Relaxed surfaces of LaSnPd6 (Fm-3m)

Miller indices refer to the conventional cell with roughly a = 8.1 Å. A slab's termination, or an adsorbate's site, needn't be the most stable one. Unless it was free, the lattice is the bulk crystal's, which may come from another functional.

A (111) slab (2 La, 12 Pd and 2 Sn atoms), relaxed in RPBE with the first 8 atoms held:
16
Lattice="5.8956 0 0 -2.9478 5.1057 0 0 0 22.8606" pbc="T T F"
La 2.948 1.702 6.338
Pd 0 1.679 6.692
Pd -1.493 4.266 6.692
Pd 1.493 4.266 6.692
Sn 0 0 8.977
Pd 2.948 0 8.977
Pd -1.474 2.553 8.977
Pd 1.474 2.553 8.977
Pd 1.458 0.842 11.339
Pd 4.438 0.842 11.339
Pd 2.948 3.422 11.339
La 0 3.404 11.476
Sn 2.948 1.702 13.597
Pd 0 1.658 13.771
Pd -1.512 4.277 13.771
Pd 1.512 4.277 13.771

A (111) slab with O added as an adsorbate (2 La, 1 O, 12 Pd and 2 Sn atoms), relaxed in RPBE with the first 8 atoms held:
17
Lattice="5.8956 0 0 -2.9478 5.1057 0 0 0 22.8606" pbc="T T F"
Pd 0 1.669 6.598
Pd -1.502 4.271 6.598
Pd 1.502 4.271 6.598
Sn 2.948 1.702 6.723
Pd 1.474 0.851 8.977
Pd 4.422 0.851 8.977
La 0 3.404 8.977
Pd 2.948 3.404 8.977
Sn 0.009 0.005 11.337
Pd 2.932 0.053 11.341
Pd 1.513 2.512 11.341
Pd 4.366 2.52 11.468
Pd 1.491 4.265 13.515
Pd 0.037 1.711 13.622
Pd -1.447 4.281 13.622
La 3.083 1.78 14.446
O 1.354 0.781 15.119

A (111) slab with O added as an adsorbate (2 La, 1 O, 12 Pd and 2 Sn atoms), relaxed in RPBE with the first 8 atoms held:
17
Lattice="5.8956 0 0 -2.9478 5.1057 0 0 0 22.8606" pbc="T T F"
Pd 0 1.669 6.598
Pd -1.502 4.271 6.598
Pd 1.502 4.271 6.598
Sn 2.948 1.702 6.723
Pd 1.474 0.851 8.977
Pd 4.422 0.851 8.977
La 0 3.404 8.977
Pd 2.948 3.404 8.977
Pd 4.364 2.52 11.318
Sn 0.035 0.02 11.363
Pd 2.929 0.065 11.393
Pd 1.521 2.504 11.393
Pd 1.49 4.264 13.547
Pd -0.063 1.734 13.595
Pd -1.477 4.184 13.595
La 2.741 1.582 14.454
O -1.436 2.574 15.136

A (111) slab with CO added as an adsorbate (1 C, 2 La, 1 O, 12 Pd and 2 Sn atoms), relaxed in RPBE with the first 8 atoms held:
18
Lattice="5.8956 0 0 -2.9478 5.1057 0 0 0 22.8606" pbc="T T F"
Pd 0 1.669 6.598
Pd -1.502 4.271 6.598
Pd 1.502 4.271 6.598
Sn 2.948 1.702 6.723
Pd 1.474 0.851 8.977
Pd 4.422 0.851 8.977
La 0 3.404 8.977
Pd 2.948 3.404 8.977
Sn 0 0 11.249
Pd 2.947 0.057 11.429
Pd 1.523 2.524 11.43
Pd 4.373 2.524 11.43
Pd 0 1.673 13.676
Pd -1.498 4.269 13.675
Pd 1.498 4.269 13.675
La 2.948 1.702 14.155
C 2.949 5.102 15.013
O 2.946 5.101 16.22

A (111) slab with CO added as an adsorbate (1 C, 2 La, 1 O, 12 Pd and 2 Sn atoms), relaxed in RPBE with the first 8 atoms held:
18
Lattice="5.8956 0 0 -2.9478 5.1057 0 0 0 22.8606" pbc="T T F"
La 2.948 1.702 6.338
Pd 0 1.679 6.692
Pd -1.493 4.266 6.692
Pd 1.493 4.266 6.692
Sn 0 0 8.977
Pd 2.948 0 8.977
Pd -1.474 2.553 8.977
Pd 1.474 2.553 8.977
Pd 1.45 0.838 11.366
Pd 4.447 0.837 11.366
La 0.001 3.405 11.417
Pd 2.948 3.433 11.365
Sn 2.949 1.703 13.557
Pd -0.001 1.719 13.909
Pd 1.463 4.247 13.909
Pd -1.459 4.25 13.909
C 0.001 3.405 15.207
O 0.002 3.407 16.391

A (111) slab with CO added as an adsorbate (1 C, 2 La, 1 O, 12 Pd and 2 Sn atoms), relaxed in RPBE with the first 8 atoms held:
18
Lattice="5.8956 0 0 -2.9478 5.1057 0 0 0 22.8606" pbc="T T F"
Pd 0 1.669 6.598
Pd -1.502 4.271 6.598
Pd 1.502 4.271 6.598
Sn 2.948 1.702 6.723
Pd 1.474 0.851 8.977
Pd 4.422 0.851 8.977
La 0 3.404 8.977
Pd 2.948 3.404 8.977
Pd 2.951 0.045 11.393
Sn 5.796 0.057 11.371
Pd 1.511 2.531 11.398
Pd 4.384 2.527 11.393
Pd -1.691 4.379 13.554
Pd -0.077 1.851 13.83
Pd 1.306 4.246 13.83
La 2.936 1.708 14.051
C 0.493 3.118 15.385
O 0.203 3.285 16.521

A (111) slab with CO added as an adsorbate (1 C, 2 La, 1 O, 12 Pd and 2 Sn atoms), relaxed in RPBE with the first 8 atoms held:
18
Lattice="5.8956 0 0 -2.9478 5.1057 0 0 0 22.8606" pbc="T T F"
Pd 0 1.669 6.598
Pd -1.502 4.271 6.598
Pd 1.502 4.271 6.598
Sn 2.948 1.702 6.723
Pd 1.474 0.851 8.977
Pd 4.422 0.851 8.977
La 0 3.404 8.977
Pd 2.948 3.404 8.977
Sn 0 0.047 11.348
Pd 2.947 0.061 11.339
Pd 1.492 2.515 11.451
Pd 4.404 2.514 11.452
Pd -1.51 4.465 13.593
Pd 1.509 4.466 13.594
Pd -0.001 2.02 13.901
La 2.948 1.818 14.022
C 0 2.084 15.81
O -0.003 2.08 16.975
